Relaxed structures: P63mc AlN(10-10) on R-3m RbTbS2(10-11)

4 cells of AlN(10-10) on 2 of RbTbS2(10-11), with [2-423] along [01-1-1]; the film is strained by +3.0% and −1.5% in the plane and −0.5% along its normal. The learned potential PET-MAD placed the film on the substrate, for up to three pairs of terminations. DFT then relaxed up to 6 Å on each side of the interface, with the rest of the substrate held and the rest of the film rigid, and the same atoms of each slab alone.

The interface (56 Al, 56 N, 12 Rb, 24 S and 12 Tb atoms), relaxed in r2SCAN+rVV10:
160
Lattice="-2.031 7.6996 0 -8.1239 0 0 0 0 53.76" pbc="T T F"
Rb -6.118 4.832 7.358
S -8.092 7.113 8.36
S -4.094 7.058 8.394
Tb -8.137 0.679 9.456
Tb -4.052 0.741 9.502
S -6.111 2.524 10.178
S -2.013 2.456 10.242
Rb -4.006 4.947 10.916
Rb -8.177 4.963 10.893
S -6.105 7.459 11.947
S -2.018 7.463 11.934
Tb -6.095 1.474 12.787
Tb -2.027 1.453 12.798
S -8.124 3.079 13.713
S -4.062 3.079 13.713
Rb -6.093 5.557 14.518
Rb -2.031 5.557 14.518
S -6.093 0.335 15.322
S -2.031 0.335 15.322
Tb -8.124 1.975 16.256
Tb -4.062 1.975 16.256
S -6.093 3.614 17.19
S -2.031 3.614 17.19
Rb -8.124 6.093 17.994
Rb -4.062 6.093 17.994
S -8.124 0.871 18.799
S -4.062 0.871 18.799
Tb -6.093 2.51 19.733
Tb -2.031 2.51 19.733
S -8.124 4.15 20.667
S -4.062 4.15 20.667
Rb -6.093 6.628 21.471
Rb -2.031 6.628 21.471
S -6.093 1.407 22.276
S -2.031 1.407 22.276
Tb -8.128 3.063 23.236
Tb -4.058 2.996 23.283
S -6.107 4.519 24.236
S -1.951 4.634 24.313
Rb -4.158 6.93 24.483
Rb -8.372 7.267 24.79
S -4.187 1.609 25.511
S -8.245 2.022 26.224
Tb -5.831 3.128 26.822
Tb -1.147 4.312 27.13
S -7.115 5.883 27.249
Rb -4.437 7.645 27.407
S -3.758 4.551 27.576
N -6.018 2.827 29.417
N -8.717 4.615 29.519
Al -7.473 6.055 29.495
Al -4.825 4.265 29.62
N -3.455 0.914 29.703
N -3.004 6.685 29.748
Al -7.967 0.329 29.863
Al -2.392 2.314 29.946
Al -5.116 1.406 30.332
Al -7.619 3.323 30.343
N -5.828 5.661 30.409
N -8.291 7.567 30.37
N -0.675 1.849 30.467
Al -2.103 5.237 30.451
Al -4.643 7.157 30.487
N -3.282 3.775 30.569
N -4.824 1.806 32.238
N -7.323 3.733 32.213
Al -6.152 5.216 32.233
Al -8.649 7.131 32.244
Al -1.066 1.355 32.307
Al -3.652 3.287 32.323
N -1.714 5.668 32.274
N -4.286 7.59 32.307
Al -3.876 0.414 33.123
N -7.568 0.839 33.108
Al -6.406 2.339 33.111
N -1.997 2.773 33.124
Al -8.925 4.258 33.112
N -4.548 4.714 33.133
Al -3.34 6.181 33.129
N -7.064 6.618 33.115
Al -7.925 0.404 34.923
N -3.52 0.845 34.931
Al -2.34 2.329 34.923
N -6.059 2.77 34.931
Al -4.879 4.253 34.923
N -8.597 4.695 34.931
Al -7.418 6.178 34.923
N -3.012 6.62 34.931
Al -5.133 1.365 35.803
N -0.728 1.808 35.794
Al -7.671 3.29 35.803
N -3.267 3.732 35.794
Al -2.086 5.215 35.803
N -5.806 5.657 35.794
Al -4.625 7.14 35.803
N -8.344 7.582 35.794
Al -1.071 1.366 37.596
N -4.789 1.807 37.605
Al -3.61 3.291 37.596
N -7.328 3.732 37.605
Al -6.148 5.216 37.596
N -1.743 5.657 37.605
Al -8.687 7.141 37.596
N -4.282 7.582 37.605
Al -3.863 0.403 38.477
N -7.583 0.845 38.468
Al -6.402 2.328 38.477
N -1.998 2.77 38.468
Al -8.941 4.253 38.477
N -4.536 4.695 38.468
Al -3.356 6.178 38.477
N -7.075 6.62 38.468
Al -7.925 0.404 40.27
N -3.52 0.845 40.279
Al -2.34 2.329 40.27
N -6.059 2.77 40.279
Al -4.879 4.253 40.27
N -8.597 4.695 40.279
Al -7.418 6.178 40.27
N -3.012 6.62 40.279
N -0.728 1.808 41.142
N -3.267 3.732 41.142
N -5.806 5.657 41.142
N -8.344 7.582 41.142
Al -5.133 1.365 41.15
Al -7.671 3.29 41.15
Al -2.086 5.215 41.15
Al -4.625 7.14 41.15
Al -1.061 1.376 42.951
N -4.784 1.813 42.955
Al -3.6 3.301 42.951
N -7.323 3.738 42.955
Al -6.139 5.226 42.951
N -1.738 5.663 42.955
Al -8.677 7.151 42.951
N -4.276 7.588 42.955
Al -3.868 0.395 43.779
N -7.581 0.846 43.807
Al -6.406 2.32 43.779
N -1.996 2.77 43.807
Al -8.945 4.245 43.779
N -4.534 4.695 43.807
Al -3.36 6.169 43.779
N -7.073 6.62 43.807
N -3.506 0.867 45.633
N -6.045 2.792 45.633
N -8.584 4.717 45.633
N -2.998 6.642 45.633
Al -7.904 0.424 45.687
Al -2.319 2.349 45.687
Al -4.857 4.274 45.687
Al -7.396 6.199 45.687
Al -5.202 1.274 46.241
Al -7.741 3.199 46.241
Al -2.156 5.124 46.241
Al -4.694 7.049 46.241
N -0.713 1.825 46.425
N -3.251 3.749 46.425
N -5.79 5.674 46.425
N -8.329 7.599 46.425

The strained slab of P63mc AlN(10-10) alone (56 Al and 56 N atoms), relaxed in r2SCAN+rVV10:
112
Lattice="-2.031 7.6996 0 -8.1239 0 0 0 0 30.24" pbc="T T F"
N -3.499 0.864 6.729
N -6.038 2.789 6.729
N -8.577 4.714 6.729
N -2.991 6.638 6.729
Al -7.99 0.313 6.914
Al -2.405 2.238 6.914
Al -4.944 4.163 6.914
Al -7.483 6.088 6.914
Al -5.106 1.387 7.464
N -0.708 1.832 7.528
Al -7.645 3.312 7.464
N -3.247 3.757 7.528
Al -2.06 5.237 7.464
N -5.786 5.682 7.528
Al -4.598 7.162 7.464
N -8.325 7.607 7.528
N -4.783 1.807 9.348
N -7.321 3.732 9.348
N -1.736 5.657 9.348
N -4.275 7.582 9.349
Al -1.071 1.356 9.371
Al -3.61 3.281 9.371
Al -6.149 5.206 9.371
Al -8.687 7.131 9.371
Al -3.849 0.411 10.199
N -7.574 0.849 10.201
Al -6.388 2.335 10.199
N -1.989 2.774 10.201
Al -8.926 4.26 10.199
N -4.528 4.699 10.201
Al -3.341 6.185 10.199
N -7.066 6.624 10.201
Al -7.92 0.402 12.007
N -3.514 0.843 12.016
Al -2.335 2.327 12.007
N -6.053 2.768 12.016
Al -4.873 4.252 12.007
N -8.592 4.693 12.016
Al -7.412 6.176 12.007
N -3.007 6.617 12.016
Al -5.127 1.363 12.887
N -0.723 1.806 12.878
Al -7.666 3.288 12.887
N -3.261 3.73 12.878
Al -2.081 5.213 12.887
N -5.8 5.655 12.878
Al -4.62 7.138 12.887
N -8.339 7.58 12.878
Al -1.065 1.364 14.681
N -4.784 1.805 14.689
Al -3.604 3.289 14.681
N -7.323 3.73 14.689
Al -6.143 5.214 14.681
N -1.737 5.655 14.689
Al -8.682 7.139 14.681
N -4.276 7.58 14.689
Al -3.858 0.401 15.561
N -7.577 0.843 15.552
Al -6.397 2.326 15.561
N -1.992 2.768 15.552
Al -8.935 4.251 15.561
N -4.531 4.693 15.552
Al -3.35 6.176 15.561
N -7.069 6.618 15.552
Al -7.92 0.402 17.354
N -3.514 0.843 17.363
Al -2.335 2.327 17.354
N -6.053 2.768 17.363
Al -4.873 4.252 17.354
N -8.592 4.693 17.363
Al -7.412 6.176 17.354
N -3.007 6.617 17.363
Al -5.127 1.363 18.234
N -0.723 1.806 18.226
Al -7.666 3.288 18.234
N -3.261 3.73 18.226
Al -2.081 5.213 18.234
N -5.8 5.655 18.226
Al -4.62 7.138 18.234
N -8.339 7.58 18.226
Al -1.056 1.374 20.035
N -4.779 1.811 20.04
Al -3.594 3.299 20.035
N -7.317 3.736 20.04
Al -6.133 5.224 20.035
N -1.732 5.661 20.04
Al -8.672 7.149 20.035
N -4.271 7.586 20.04
Al -3.862 0.393 20.863
N -7.575 0.844 20.891
Al -6.401 2.317 20.863
N -1.99 2.768 20.891
Al -8.94 4.242 20.863
N -4.529 4.693 20.891
Al -3.354 6.167 20.863
N -7.068 6.618 20.891
N -3.501 0.865 22.718
N -6.039 2.79 22.718
N -8.578 4.715 22.718
N -2.993 6.64 22.718
Al -7.898 0.422 22.771
Al -2.313 2.347 22.771
Al -4.852 4.272 22.771
Al -7.391 6.197 22.771
Al -5.197 1.272 23.325
Al -7.735 3.197 23.325
Al -2.15 5.122 23.325
Al -4.689 7.047 23.325
N -0.707 1.823 23.51
N -3.246 3.747 23.51
N -5.785 5.672 23.51
N -8.323 7.597 23.51
